Relaxed structures from a DFT study of these cases:
- an In vacancy with added 2 H near the interface of amorphous HfO2 on amorphous In3GaZn2O8
- an In vacancy near the interface of amorphous HfO2 on amorphous In3GaZn2O8

They can include metastable forms and reference structures, such as a clean host or a free molecule. Learned potentials proposed many of the starting structures, and made any amorphous part.

A periodic cell (Ga10H2Hf40In29O160Zn20, charge +2, net moment 1 μB), relaxed in r2SCAN:
261
Lattice="11 0 0 0 11 0 0 0 26.6804" pbc="T T T"
In 1.718 9.231 0.247
O 4.341 5.721 0.331
O 5.063 0.001 0.507
Ga 0.832 4.07 0.737
O 3.464 8.242 0.731
O 10.512 5.387 0.922
In 9.619 1.818 0.951
Zn 5.062 1.873 1.05
O 0.398 7.778 1.134
O 6.985 5.279 1.432
Zn 6.898 7.365 1.406
O 7.405 9.63 1.473
O 8.845 7.322 1.59
In 9.59 9.383 1.79
In 1.884 0.942 1.92
O 0.569 2.597 1.912
In 4.865 9.485 1.938
O 0.677 10.215 1.884
O 1.933 5.027 1.997
In 3.651 6.492 2.11
Zn 7.194 0.415 2.203
In 8.872 5.241 2.321
O 3.557 2.154 2.371
Ga 0.72 6.436 2.401
O 9.2 0.4 2.502
O 6.377 2.245 2.54
Zn 5.908 4.097 2.459
O 9.105 3.175 2.772
O 5.391 7.594 2.773
O 3.126 10.409 2.897
Zn 3.006 3.773 3.264
O 2.102 7.317 3.309
O 4.579 4.999 3.482
O 5.791 10.682 3.536
In 1.524 9.245 3.644
O 10.51 5.874 3.675
Zn 4.263 0.865 3.761
In 10.967 3.38 3.946
O 10.244 9.071 3.889
Zn 7.723 2.344 3.977
O 7.893 5.62 4.219
O 0.64 1.276 4.26
In 9.933 0.1 4.528
In 5.782 6.553 4.641
In 9.262 7.351 4.683
O 1.856 3.836 4.808
O 8.005 0.635 5.03
O 7.3 8.045 5.016
In 6.628 9.918 5.31
O 3.508 1.396 5.417
O 9.776 3.621 5.629
O 7.037 3.037 5.697
O 3.832 6.891 5.666
O 1.86 9.358 5.694
Ga 8.089 4.586 5.779
In 2.621 5.222 6.14
In 1.536 1.269 6.164
O 6.296 5.413 6.31
O 4.713 9.723 6.337
Ga 3.333 8.476 6.422
O 10.053 7.915 6.55
O 10.682 0.055 6.556
Ga 4.251 0.461 6.809
Zn 5.452 3.622 6.886
In 7.577 1.403 7.027
Zn 0.4 9.233 6.982
O 0.945 5.475 7.33
O 7.288 10.34 7.278
O 8.806 5.344 7.399
O 5.505 1.627 7.45
In 10.518 3.937 7.644
O 3.775 4.294 7.578
O 2.728 0.39 7.838
O 0.84 2.277 7.926
Ga 9.346 7.029 7.935
Zn 6.746 6.015 8.043
O 9.042 2.346 8.112
O 2.67 8.171 8.158
In 10.331 0.638 8.554
Zn 1.454 6.721 8.656
O 5.205 7.353 8.799
O 7.765 7.48 8.792
O 6.308 4.277 8.9
O 0.5 9.732 8.959
In 6.886 9.426 9.056
Zn 2.153 1.997 9.331
Zn 5.355 1.265 9.429
O 10.596 7.105 9.387
In 2.712 9.9 9.367
In 4.305 4.524 9.606
O 7.202 1.402 9.741
O 8.914 10.11 9.665
O 4.843 10.358 9.687
In 7.978 3.429 9.807
O 9.985 4.313 9.797
O 3.984 2.487 9.894
O 5.186 6.68 9.964
O 2.555 5.934 10.183
Ga 10.252 8.904 10.171
H 3.128 6.687 10.396
O 10.399 1.186 10.53
O 2.363 0.435 10.738
Ga 9.763 5.948 10.812
O 1.652 3.061 11.11
O 6.582 9.126 11.146
In 8.418 0.625 11.212
O 7.969 5.341 11.248
O 9.15 7.744 11.336
In 7.011 7.148 11.499
In 10.622 3.039 11.627
O 3.346 8.851 11.635
Ga 5.064 10.099 11.616
Zn 0.763 0.353 11.783
O 8.525 2.736 11.808
O 0.099 9.47 11.838
In 3.564 1.964 11.929
H 3.869 8.043 11.853
O 4.046 4.215 11.958
In 2.024 4.875 12.094
O 5.425 0.884 12.218
O 10.894 5.34 12.158
O 5.231 6.886 12.636
In 1.481 8.377 12.938
Zn 8.063 4.23 12.966
O 8.18 10.671 13.016
O 10.854 1.436 13.118
Ga 4.932 5.191 13.243
In 9.236 8.844 13.15
O 2.221 6.494 13.451
O 2.641 1.026 13.56
O 5.144 9.841 13.606
O 6.344 4.149 13.733
O 1.181 3.895 13.895
O 7.694 7.619 13.853
O 10.726 7.637 13.962
Zn 5.838 8.063 14.104
Hf 6.333 0.434 14.237
O 9.27 4.662 14.387
Hf 0.082 5.665 14.4
Zn 3.397 10.438 14.435
Zn 9.764 0.715 14.678
Hf 1.174 2.027 14.692
O 2.327 8.79 14.78
O 4.279 5.293 14.991
O 5.218 1.946 15.055
O 0.469 10.905 15.335
O 8.041 0.45 15.379
Zn 8.287 6.736 15.494
Hf 3.127 6.963 15.466
O 10.41 2.415 15.635
Hf 5.831 3.925 15.738
O 4.891 7.965 15.739
O 1.509 5.833 15.951
O 5.766 10.734 16.1
O 2.452 2.43 16.208
O 10.021 6.01 16.237
O 7.508 2.839 16.324
O 6.952 5.492 16.328
O 3.062 10.796 16.336
Hf 9.277 3.915 16.404
Hf 1.334 9.752 16.702
Hf 4.33 1.26 16.846
O 7.66 7.992 16.968
Hf 5.817 8.968 17.24
Hf 7.807 0.973 17.324
O 4.686 3.42 17.306
O 2.499 7.835 17.331
O 10.806 8.319 17.381
O 0.102 4.115 17.592
O 9.487 10.716 17.639
Hf 0.626 6.444 17.718
Hf 1.984 3.341 17.913
O 8.617 4.672 18.181
O 5.946 1.296 18.273
O 9.218 2.099 18.261
Hf 7.076 6.04 18.321
Hf 9.033 8.837 18.317
O 5.321 7.411 18.44
O 4.49 9.925 18.534
O 7.225 10.062 18.504
O 1.274 10.691 18.481
O 3.354 1.916 18.663
O 2.168 5.18 18.747
O 0.875 2.149 19.123
Hf 10.466 0.576 19.248
O 5.981 4.832 19.314
Hf 5.235 3.023 19.432
Hf 10.025 3.695 19.441
Hf 3.596 8.163 19.389
O 10.657 5.876 19.511
O 8.337 7.215 19.458
O 1.465 7.718 19.741
O 10.002 9.506 19.983
Hf 5.899 10.726 20.05
Hf 2.493 0.687 20.082
O 6.815 2.433 20.486
O 4.506 1.051 20.714
O 9.804 1.957 20.713
O 8.675 4.524 20.712
Hf 1.511 5.783 20.666
O 3.614 6.597 20.666
O 2.705 9.713 20.727
O 5.083 9.062 20.917
O 0.628 0.195 21.007
O 0.46 4.003 21.043
O 4.286 3.703 21.128
Hf 9.272 6.363 21.142
Hf 0.689 9.082 21.197
O 7.339 10.677 21.385
O 2.288 1.94 21.705
O 0.083 6.984 21.886
Hf 7.482 3.473 21.987
Hf 0.304 2.15 22.084
O 8.005 7.623 22.084
Hf 4.395 5.498 22.218
O 6.406 5.196 22.384
O 2.252 5.636 22.547
Hf 4.138 2.156 22.644
Hf 3.895 9.133 22.594
Hf 8.191 9.534 22.672
O 1.95 8.563 22.819
O 10.205 9.406 22.793
O 4.182 0.035 23.107
O 8.856 5.374 23.077
O 6.181 2.355 23.245
O 8.884 2.614 23.279
O 4.795 7.367 23.277
O 4.027 4.053 23.617
O 0.591 0.671 23.721
O 0.428 3.253 23.815
Hf 7.253 6.582 23.801
Hf 1.34 6.866 23.834
O 7.265 8.641 24.273
O 8.602 10.92 24.268
Hf 9.714 4.206 24.543
O 3.204 1.839 24.553
Hf 7.506 1.708 24.684
Hf 10.497 10.25 24.692
O 6.125 0.182 24.916
O 10.924 5.903 24.913
O 3.734 9.194 24.858
O 5.75 5.786 24.996
O 2.792 6.297 25.061
Hf 4.119 0.118 25.248
O 0.571 8.497 25.239
Hf 1.163 1.896 25.258
O 8.046 3.501 25.505
O 8.396 6.254 25.499
Hf 3.859 4.299 25.591
Hf 4.477 7.369 25.585
Hf 7.269 9.879 26.07
O 10.833 0.57 26.202
O 10.595 3.123 26.2
O 9.28 9.143 26.224
O 5.307 3.127 26.319
O 2.173 3.491 26.292
Zn 6.756 4.683 26.299
Hf 10.022 7.108 26.356
O 2.374 0.293 26.493
O 6.023 8.282 26.567
O 7.904 0.954 26.666

A periodic cell (Ga10H2Hf40In29O160Zn20, charge +3), relaxed in r2SCAN:
261
Lattice="11 0 0 0 11 0 0 0 26.6804" pbc="T T T"
O 7.89 0.937 0.021
O 4.341 5.724 0.33
In 1.709 9.237 0.25
O 5.055 0.012 0.52
Ga 0.832 4.076 0.741
O 3.455 8.245 0.728
O 10.506 5.395 0.923
In 9.625 1.822 0.957
Zn 5.028 1.89 1.046
O 0.373 7.795 1.145
O 6.984 5.299 1.43
Zn 6.899 7.385 1.424
O 7.406 9.611 1.477
O 8.835 7.329 1.603
In 9.61 9.381 1.79
In 1.879 0.952 1.934
O 0.562 2.606 1.919
In 4.834 9.489 1.939
O 0.68 10.224 1.897
O 1.926 5.036 2.001
Zn 7.176 0.43 2.119
In 3.645 6.493 2.106
In 8.869 5.241 2.327
O 3.55 2.165 2.379
Zn 5.905 4.105 2.443
Ga 0.713 6.445 2.406
O 9.177 0.392 2.494
O 6.375 2.25 2.525
O 9.098 3.176 2.784
O 5.384 7.604 2.771
O 3.123 10.421 2.916
Zn 3.001 3.784 3.276
O 2.1 7.328 3.301
O 4.58 5.002 3.474
O 5.805 10.699 3.499
O 10.499 5.883 3.676
In 1.521 9.251 3.66
Zn 4.272 0.875 3.762
O 10.238 9.077 3.894
Zn 7.703 2.333 3.972
In 10.963 3.39 3.955
O 7.88 5.623 4.223
O 0.63 1.284 4.261
In 9.924 0.104 4.53
In 5.769 6.552 4.639
In 9.251 7.358 4.689
O 1.85 3.842 4.816
O 7.998 0.647 5.034
O 7.284 8.042 5.024
In 6.626 9.926 5.291
O 3.511 1.407 5.413
O 9.779 3.653 5.645
O 7.036 3.042 5.698
O 3.83 6.888 5.664
O 1.859 9.347 5.705
Ga 8.089 4.588 5.777
In 1.538 1.278 6.164
In 2.62 5.221 6.157
O 6.274 5.396 6.315
O 4.71 9.735 6.303
Ga 3.342 8.475 6.424
O 10.682 0.06 6.555
O 10.042 7.921 6.555
Ga 4.25 0.464 6.805
Zn 5.452 3.612 6.902
In 7.58 1.4 7.042
Zn 0.395 9.237 6.983
O 0.937 5.488 7.338
O 7.284 10.338 7.264
O 5.507 1.629 7.448
O 8.759 5.367 7.406
O 3.767 4.272 7.584
In 10.519 3.944 7.661
O 2.729 0.389 7.833
O 0.845 2.283 7.926
Ga 9.356 7.037 7.95
Zn 6.746 6.047 8.032
O 9.05 2.353 8.109
O 2.696 8.167 8.166
In 10.343 0.642 8.555
Zn 1.467 6.723 8.669
O 5.202 7.199 8.718
O 7.777 7.486 8.825
O 6.317 4.278 8.883
O 0.51 9.728 8.956
In 6.896 9.442 9.053
Zn 2.159 2.005 9.333
Zn 5.359 1.263 9.435
O 10.607 7.106 9.391
In 2.718 9.902 9.37
In 4.316 4.523 9.612
O 7.212 1.391 9.723
O 8.924 10.113 9.657
O 4.852 10.351 9.675
In 7.977 3.433 9.806
O 9.986 4.32 9.791
O 3.992 2.486 9.896
O 5.183 6.641 9.966
O 2.56 5.932 10.187
Ga 10.259 8.906 10.174
H 3.159 6.67 10.39
O 10.406 1.186 10.531
O 2.368 0.439 10.736
Ga 9.767 5.949 10.818
O 1.655 3.062 11.11
O 6.586 9.126 11.138
In 8.423 0.626 11.21
O 7.975 5.332 11.246
O 9.147 7.741 11.33
In 6.995 7.135 11.436
In 10.626 3.041 11.628
O 3.347 8.86 11.63
Ga 5.067 10.095 11.614
Zn 0.769 0.352 11.783
O 8.527 2.735 11.801
H 3.864 8.044 11.835
O 0.099 9.47 11.839
In 3.57 1.966 11.931
O 4.05 4.207 11.965
In 2.031 4.874 12.096
O 5.431 0.882 12.21
O 10.896 5.332 12.159
O 5.241 6.881 12.618
In 1.477 8.374 12.939
Zn 8.067 4.229 12.966
O 8.183 10.672 13.015
O 10.856 1.437 13.118
In 9.224 8.832 13.146
Ga 4.943 5.19 13.239
O 2.224 6.494 13.452
O 2.646 1.02 13.559
O 5.149 9.84 13.604
O 6.352 4.149 13.739
O 1.186 3.892 13.898
O 7.697 7.616 13.868
O 10.722 7.628 13.958
Zn 5.843 8.056 14.089
Hf 6.336 0.435 14.231
O 9.279 4.645 14.39
Hf 0.084 5.659 14.399
Zn 3.402 10.429 14.433
Zn 9.765 0.71 14.669
Hf 1.183 2.021 14.688
O 2.321 8.789 14.783
O 4.285 5.296 14.988
O 5.223 1.948 15.055
O 0.472 10.912 15.338
O 8.042 0.462 15.377
Zn 8.289 6.738 15.497
Hf 3.129 6.961 15.463
O 10.411 2.409 15.637
Hf 5.83 3.929 15.74
O 4.893 7.968 15.73
O 1.508 5.835 15.952
O 5.774 10.737 16.101
O 2.455 2.426 16.207
O 10.015 6.003 16.246
O 7.507 2.845 16.339
O 6.955 5.492 16.333
O 3.068 10.791 16.336
Hf 9.281 3.905 16.402
Hf 1.337 9.752 16.699
Hf 4.332 1.26 16.84
O 7.656 7.988 16.976
Hf 5.814 8.969 17.23
Hf 7.804 0.97 17.323
O 4.682 3.422 17.311
O 2.504 7.832 17.336
O 10.807 8.319 17.38
O 0.104 4.112 17.593
O 9.487 10.72 17.641
Hf 0.629 6.445 17.716
Hf 1.988 3.339 17.91
O 8.622 4.678 18.191
O 5.944 1.293 18.275
O 9.218 2.104 18.264
Hf 7.067 6.061 18.315
Hf 9.035 8.839 18.315
O 5.323 7.403 18.438
O 4.49 9.915 18.535
O 7.225 10.061 18.501
O 1.276 10.69 18.483
O 3.354 1.912 18.662
O 2.167 5.178 18.747
O 0.876 2.149 19.124
Hf 10.469 0.575 19.25
O 6.004 4.817 19.308
Hf 5.228 3.011 19.43
Hf 10.042 3.689 19.447
Hf 3.59 8.158 19.381
O 10.658 5.872 19.512
O 8.341 7.213 19.458
O 1.462 7.715 19.742
O 10.002 9.506 19.985
Hf 5.9 10.715 20.047
Hf 2.497 0.681 20.079
O 6.817 2.439 20.488
O 4.514 1.052 20.712
O 9.81 1.954 20.72
O 8.685 4.514 20.717
Hf 1.514 5.78 20.666
O 3.614 6.591 20.662
O 2.709 9.707 20.726
O 5.088 9.058 20.922
O 0.634 0.191 21.009
O 0.469 3.998 21.047
O 4.288 3.704 21.125
Hf 9.272 6.361 21.138
Hf 0.69 9.081 21.196
O 7.343 10.682 21.381
O 2.295 1.935 21.704
O 0.081 6.981 21.888
Hf 7.484 3.477 21.993
Hf 0.314 2.144 22.085
O 8.01 7.624 22.084
Hf 4.391 5.497 22.217
O 6.405 5.197 22.379
O 2.253 5.636 22.548
Hf 4.138 2.155 22.643
Hf 3.896 9.134 22.592
Hf 8.192 9.537 22.666
O 1.949 8.563 22.82
O 10.203 9.412 22.796
O 4.183 0.035 23.11
O 8.848 5.365 23.079
O 6.183 2.356 23.252
O 8.872 2.612 23.296
O 4.795 7.366 23.279
O 4.026 4.051 23.616
O 0.594 0.669 23.727
O 0.425 3.248 23.818
Hf 7.247 6.582 23.792
Hf 1.338 6.867 23.83
O 7.257 8.642 24.267
O 8.592 10.918 24.283
Hf 9.713 4.198 24.546
O 3.204 1.84 24.556
Hf 7.495 1.714 24.693
Hf 10.496 10.25 24.692
O 6.121 0.181 24.926
O 10.921 5.902 24.911
O 3.734 9.194 24.86
O 5.748 5.786 24.993
O 2.792 6.296 25.061
Hf 4.114 0.117 25.25
O 0.567 8.495 25.242
Hf 1.164 1.897 25.264
O 8.054 3.49 25.534
O 8.39 6.257 25.498
Hf 3.856 4.3 25.588
Hf 4.473 7.369 25.581
Hf 7.272 9.864 26.046
O 10.826 0.571 26.208
O 10.599 3.126 26.206
O 9.278 9.139 26.226
O 5.313 3.133 26.316
O 2.175 3.492 26.299
Zn 6.762 4.696 26.296
Hf 10.021 7.104 26.348
O 2.371 0.296 26.501
O 6.025 8.285 26.57

A periodic cell (Ga10H2Hf40In29O160Zn20, charge +2, net moment 1 μB), relaxed in r2SCAN:
261
Lattice="11 0 0 0 11 0 0 0 26.6804" pbc="T T T"
In 1.715 9.225 0.25
O 4.338 5.719 0.324
O 5.066 10.989 0.484
Ga 0.82 4.068 0.737
O 3.466 8.239 0.715
O 10.495 5.38 0.914
In 9.611 1.817 0.953
Zn 5.081 1.854 1.05
O 0.39 7.772 1.125
O 6.989 5.274 1.424
Zn 6.888 7.357 1.403
O 7.393 9.646 1.471
O 8.834 7.322 1.56
In 9.582 9.374 1.788
In 1.876 0.947 1.917
O 0.563 2.595 1.904
In 4.866 9.488 1.933
O 0.669 10.216 1.866
O 1.928 5.037 1.976
In 3.648 6.491 2.108
Zn 7.208 0.408 2.276
In 8.866 5.257 2.342
O 3.56 2.154 2.357
Zn 5.897 4.096 2.445
Ga 0.719 6.438 2.402
O 9.21 0.391 2.483
O 6.395 2.251 2.522
O 9.116 3.19 2.765
O 5.385 7.594 2.753
O 3.12 10.41 2.871
Zn 3.003 3.774 3.249
O 2.1 7.33 3.292
O 4.579 5.002 3.468
O 5.771 10.687 3.534
In 1.509 9.254 3.626
O 10.502 5.897 3.673
Zn 4.242 0.866 3.757
O 10.239 9.07 3.882
Zn 7.724 2.435 3.977
In 10.954 3.385 3.974
O 7.888 5.624 4.245
O 0.628 1.282 4.254
In 9.924 0.099 4.525
In 5.791 6.569 4.634
In 9.263 7.36 4.712
O 1.849 3.863 4.774
O 7.304 8.086 4.921
O 7.995 0.693 4.961
In 6.633 9.938 5.302
O 3.494 1.371 5.415
O 9.741 3.639 5.646
O 3.839 6.894 5.626
O 7.014 3.103 5.694
O 1.846 9.393 5.661
Ga 8.062 4.66 5.869
In 2.64 5.213 6.136
In 1.529 1.215 6.159
O 4.73 9.7 6.336
O 6.316 5.521 6.361
Ga 3.314 8.475 6.371
O 10.68 0.023 6.542
O 9.968 7.932 6.6
Ga 4.248 0.435 6.803
Zn 5.479 3.612 6.919
In 7.602 1.454 6.96
Zn 0.401 9.178 6.99
O 7.417 10.379 7.201
O 0.959 5.47 7.304
O 5.532 1.559 7.43
O 3.797 4.278 7.545
O 8.823 5.351 7.471
In 10.535 3.956 7.648
O 2.728 0.361 7.832
O 0.845 2.265 7.903
Ga 9.176 7.074 7.977
O 2.58 8.159 8.049
O 9.054 2.32 8.119
Zn 6.344 6.133 8.131
In 10.351 0.623 8.538
Zn 1.424 6.695 8.666
O 6.345 4.063 8.788
O 7.578 7.625 8.782
O 0.454 9.721 8.965
In 6.949 9.715 9.062
Zn 2.169 2 9.304
In 2.659 9.855 9.338
Zn 5.373 1.345 9.421
O 10.518 7.098 9.383
In 4.357 4.575 9.597
O 7.222 1.209 9.749
O 5.249 6.468 9.684
O 8.937 10.115 9.734
O 4.879 10.325 9.68
In 8.012 3.402 9.765
O 10.047 4.278 9.809
O 3.986 2.528 9.872
O 2.535 5.905 10.164
Ga 10.236 8.868 10.203
H 3.063 6.701 10.396
O 10.479 1.203 10.509
O 2.384 0.46 10.701
Ga 9.752 5.92 10.816
In 6.803 6.981 10.983
O 1.686 3.069 11.129
O 2.638 8.479 11.053
O 7.98 5.257 11.189
In 8.557 0.679 11.253
O 9.023 7.69 11.317
O 6.553 9.14 11.251
In 10.669 3.051 11.622
Ga 4.972 10.176 11.614
Zn 0.8 0.302 11.763
O 8.558 2.731 11.791
In 3.541 2.002 11.905
O 10.969 9.469 11.912
H 7.206 9.577 11.899
O 4.071 4.188 12.01
In 2.072 4.909 12.058
O 3.473 9.128 12.115
O 5.391 0.921 12.227
O 10.907 5.333 12.168
O 5.534 6.78 12.646
Zn 8.072 4.248 12.943
In 1.439 8.301 12.906
O 7.987 10.507 12.854
O 10.845 1.383 13.109
Ga 5.04 5.149 13.228
In 9.224 8.722 13.152
O 2.662 0.996 13.541
O 2.219 6.444 13.498
O 5.213 9.878 13.688
O 6.402 4.056 13.796
O 1.21 3.855 13.878
O 10.736 7.54 13.971
Zn 5.883 8.044 14.049
Hf 6.325 0.48 14.199
O 7.768 7.834 14.225
O 9.321 4.561 14.391
Hf 0.113 5.603 14.399
Zn 3.38 10.351 14.36
Hf 1.234 1.992 14.638
Zn 9.847 0.657 14.721
O 2.268 8.739 14.791
O 4.326 5.298 14.971
O 5.199 1.957 15.098
O 8.076 0.549 15.266
O 0.519 10.869 15.334
Hf 3.134 6.937 15.438
Zn 8.322 6.735 15.631
O 10.48 2.349 15.652
O 4.873 7.992 15.714
Hf 5.81 3.946 15.778
O 1.52 5.798 15.977
O 2.46 2.371 16.201
O 5.905 10.804 16.167
O 10.002 5.928 16.303
O 3.135 10.724 16.299
O 7.512 2.876 16.391
Hf 9.345 3.803 16.358
O 6.893 5.525 16.401
Hf 1.381 9.709 16.679
Hf 4.324 1.239 16.845
O 7.594 7.996 17.071
Hf 5.772 9.01 17.202
Hf 7.769 0.936 17.269
O 4.617 3.443 17.335
O 2.504 7.812 17.348
O 10.795 8.299 17.376
O 0.12 4.075 17.601
O 9.461 10.717 17.603
Hf 0.646 6.434 17.73
Hf 2.026 3.327 17.889
O 9.204 2.115 18.241
O 8.656 4.705 18.176
O 5.939 1.309 18.279
Hf 6.947 6.173 18.337
Hf 9.027 8.839 18.32
O 5.289 7.417 18.452
O 4.474 9.927 18.534
O 7.22 10.078 18.526
O 1.283 10.675 18.462
O 3.348 1.888 18.663
O 2.168 5.162 18.759
O 0.889 2.137 19.111
Hf 10.476 0.557 19.216
O 6.08 4.765 19.287
Hf 5.224 2.986 19.44
Hf 3.555 8.169 19.393
Hf 10.115 3.639 19.47
O 10.646 5.826 19.499
O 8.348 7.182 19.457
O 1.438 7.693 19.736
O 9.989 9.516 19.972
Hf 2.491 0.669 20.082
Hf 5.91 10.727 20.061
O 6.8 2.396 20.504
O 4.498 1.05 20.711
O 9.83 1.915 20.698
O 8.696 4.454 20.68
Hf 1.515 5.763 20.675
O 3.607 6.594 20.663
O 2.694 9.69 20.72
O 5.078 9.063 20.914
O 0.63 0.168 20.993
O 4.279 3.71 21.115
O 0.48 3.971 21.057
Hf 9.263 6.309 21.14
Hf 0.672 9.066 21.203
O 7.33 10.665 21.408
O 2.283 1.919 21.706
O 0.069 6.953 21.87
Hf 7.48 3.458 21.985
Hf 0.303 2.099 22.106
O 8.017 7.596 22.073
Hf 4.389 5.496 22.232
O 6.403 5.19 22.356
O 2.248 5.626 22.549
Hf 4.136 2.15 22.645
Hf 3.893 9.123 22.593
Hf 8.194 9.508 22.671
O 1.944 8.543 22.806
O 10.213 9.385 22.788
O 8.842 5.331 23.048
O 4.171 0.028 23.096
O 6.175 2.35 23.24
O 8.894 2.587 23.259
O 4.798 7.358 23.267
O 4.025 4.046 23.616
O 0.597 0.65 23.718
O 0.431 3.232 23.813
Hf 7.247 6.568 23.794
Hf 1.336 6.857 23.843
O 7.264 8.623 24.263
O 8.608 10.9 24.252
O 3.206 1.834 24.548
Hf 9.714 4.188 24.537
Hf 7.513 1.687 24.667
Hf 10.494 10.233 24.699
O 3.736 9.183 24.843
O 6.124 0.169 24.895
O 10.918 5.887 24.903
O 5.746 5.774 24.985
O 2.791 6.291 25.054
Hf 4.117 0.108 25.241
O 0.571 8.482 25.234
Hf 1.164 1.884 25.265
O 8.033 3.494 25.47
O 8.4 6.234 25.47
Hf 3.854 4.291 25.595
Hf 4.479 7.364 25.588
Hf 7.264 9.883 26.074
O 10.829 0.559 26.193
O 10.585 3.113 26.192
O 9.274 9.134 26.215
O 5.299 3.125 26.325
O 2.162 3.487 26.286
Zn 6.755 4.668 26.296
Hf 10.013 7.095 26.355
O 2.371 0.287 26.48
O 7.913 0.952 26.633
O 6.03 8.273 26.554
